Relaxed structures: Im-3m Mo(110) on Pnma MoO3(100)

8 cells of Mo(110) on 4 of MoO3(100), with [1-1-1] along [011]; the film is strained by +4.6% and −1.9% in the plane and −0.9% along its normal. The learned potential PET-MAD placed the film on the substrate, for up to three pairs of terminations. DFT then relaxed up to 6 Å on each side of the interface, with the rest of the substrate held and the rest of the film rigid, and the same atoms of each slab alone.

The interface (Mo72O72), relaxed in r2SCAN+rVV10:
144
Lattice="3.6869 3.9015 0 -7.3737 7.8029 0 0 0 46.08" pbc="T T F"
O -2.768 4.014 6.993
O 0.919 4.014 6.993
O -6.455 7.915 6.993
O -2.768 7.915 6.993
Mo -2.767 4.184 8.649
Mo 0.919 4.184 8.649
Mo -6.454 8.085 8.649
Mo -2.767 8.085 8.649
O 0.918 2.015 8.866
O -2.769 5.917 8.866
O 0.918 5.917 8.866
O -2.769 9.818 8.866
O -0.925 3.886 9.19
O 2.762 3.886 9.19
O -4.612 7.787 9.19
O -0.925 7.787 9.19
O -2.769 3.903 11.027
O 0.917 3.903 11.027
O -6.456 7.804 11.027
O -2.769 7.804 11.027
O -0.927 1.88 11.327
O -4.614 5.781 11.327
O -0.927 5.781 11.327
O -4.614 9.682 11.327
Mo -0.923 3.609 11.555
Mo 2.764 3.609 11.555
Mo -4.61 7.511 11.555
Mo -0.923 7.511 11.555
O -0.922 3.767 13.22
O 2.765 3.767 13.22
O -4.609 7.669 13.22
O -0.922 7.669 13.22
O 0.922 1.817 13.814
O -2.765 5.718 13.814
O 0.922 5.718 13.814
O -2.765 9.62 13.814
Mo 0.922 1.651 15.48
Mo -2.765 5.553 15.48
Mo 0.922 5.553 15.48
Mo -2.765 9.454 15.48
O -2.765 3.819 15.703
O 0.922 3.819 15.703
O -6.452 7.721 15.703
O -2.765 7.721 15.703
O -0.922 1.95 16.011
O -4.609 5.852 16.011
O -0.922 5.852 16.011
O -4.609 9.753 16.011
O 0.922 1.951 17.831
O -2.765 5.853 17.831
O 0.922 5.852 17.831
O -2.765 9.754 17.831
O -0.922 3.984 18.139
O 2.765 3.984 18.139
O -4.609 7.885 18.139
O -0.922 7.885 18.139
Mo -0.922 2.25 18.362
Mo -4.609 6.152 18.362
Mo -0.922 6.152 18.362
Mo -4.609 10.053 18.362
O -0.922 2.085 20.028
O -4.609 5.986 20.028
O -0.922 5.986 20.028
O -4.609 9.888 20.028
O -2.765 4.035 20.623
O 0.922 4.035 20.623
O -6.452 7.937 20.623
O -2.765 7.937 20.623
Mo -2.792 4.059 22.282
Mo 0.912 4.06 22.272
Mo -6.433 7.953 22.28
Mo -2.749 7.961 22.279
O 0.879 2.066 22.538
O -2.815 5.968 22.518
O 0.92 5.97 22.527
O -2.667 9.873 22.524
O 2.753 3.937 22.922
O -0.948 4.021 22.989
O -4.562 8.021 22.998
O -0.932 7.823 23.132
O -6.511 7.826 24.807
O 0.855 4.287 24.898
O -4.596 6.052 24.867
O -0.814 1.991 24.951
Mo -0.892 3.71 25.025
Mo 2.728 3.869 24.987
O -2.624 4.271 24.954
Mo -4.632 7.931 25.065
O -2.753 8.02 25.219
Mo -0.87 8.17 25.167
O -4.776 9.86 25.153
O -0.688 6.537 26.248
O 2.705 4.175 26.982
O -5.163 7.603 27.025
O -0.781 3.761 27.067
O -4.056 5.003 27.078
Mo -0.551 5.95 28.114
Mo -3.293 10.954 28.232
Mo -0.936 1.901 28.332
Mo 1.06 3.684 28.287
Mo -2.564 4.117 28.278
Mo -3.771 6.63 28.303
Mo -1.92 8.44 28.388
Mo -4.991 9.097 28.387
Mo 0.668 1.501 30.418
Mo 1.122 5.878 30.423
Mo -2.113 6.297 30.449
Mo -5.331 6.833 30.448
Mo 2.522 3.485 30.484
Mo -0.728 3.951 30.485
Mo -4 4.37 30.458
Mo -3.506 8.807 30.488
Mo -0.966 1.755 32.666
Mo 0.884 3.697 32.662
Mo -2.339 4.167 32.676
Mo -0.51 6.135 32.673
Mo -3.734 6.607 32.66
Mo -1.878 8.556 32.675
Mo -5.109 9.057 32.667
Mo -3.272 11.023 32.671
Mo 0.65 1.501 34.875
Mo 2.493 3.452 34.875
Mo -0.733 3.939 34.875
Mo -3.959 4.427 34.875
Mo 1.111 5.89 34.875
Mo -2.115 6.378 34.875
Mo -5.341 6.865 34.875
Mo -3.498 8.816 34.875
Mo -0.96 1.744 37.077
Mo 0.883 3.695 37.077
Mo -2.343 4.182 37.077
Mo -0.499 6.133 37.077
Mo -3.725 6.621 37.077
Mo -1.882 8.572 37.077
Mo -5.108 9.059 37.077
Mo -3.264 11.01 37.077
Mo 0.653 1.496 39.176
Mo 2.497 3.447 39.176
Mo -0.729 3.935 39.176
Mo -3.955 4.423 39.176
Mo 1.114 5.886 39.176
Mo -2.112 6.373 39.176
Mo -5.338 6.861 39.176
Mo -3.494 8.812 39.176

The strained slab of Im-3m Mo(110) alone (Mo48), relaxed in r2SCAN+rVV10:
48
Lattice="3.6869 3.9015 0 -7.3737 7.8029 0 0 0 24" pbc="T T F"
Mo -0.972 1.597 6.57
Mo 0.872 3.548 6.57
Mo -2.354 4.035 6.57
Mo -0.511 5.986 6.57
Mo -3.737 6.474 6.57
Mo -1.893 8.425 6.57
Mo -5.12 8.912 6.57
Mo -3.276 10.863 6.57
Mo 0.64 1.353 8.671
Mo 2.483 3.304 8.671
Mo -0.743 3.792 8.671
Mo -3.969 4.279 8.671
Mo 1.101 5.742 8.671
Mo -2.125 6.23 8.671
Mo -5.351 6.718 8.671
Mo -3.508 8.668 8.671
Mo -0.974 1.597 10.882
Mo 0.87 3.548 10.882
Mo -2.356 4.036 10.882
Mo -0.513 5.987 10.882
Mo -3.739 6.474 10.882
Mo -1.895 8.425 10.882
Mo -5.121 8.913 10.882
Mo -3.278 10.863 10.882
Mo 0.638 1.354 13.096
Mo 2.481 3.305 13.096
Mo -0.745 3.793 13.096
Mo -3.971 4.28 13.096
Mo 1.099 5.744 13.096
Mo -2.127 6.231 13.096
Mo -5.353 6.719 13.096
Mo -3.51 8.67 13.096
Mo -0.972 1.597 15.298
Mo 0.872 3.548 15.298
Mo -2.354 4.036 15.298
Mo -0.511 5.987 15.298
Mo -3.737 6.474 15.298
Mo -1.894 8.425 15.298
Mo -5.12 8.913 15.298
Mo -3.276 10.863 15.298
Mo 0.642 1.35 17.397
Mo 2.485 3.301 17.397
Mo -0.741 3.788 17.397
Mo -3.967 4.276 17.397
Mo 1.102 5.739 17.397
Mo -2.124 6.227 17.397
Mo -5.35 6.714 17.397
Mo -3.506 8.665 17.397
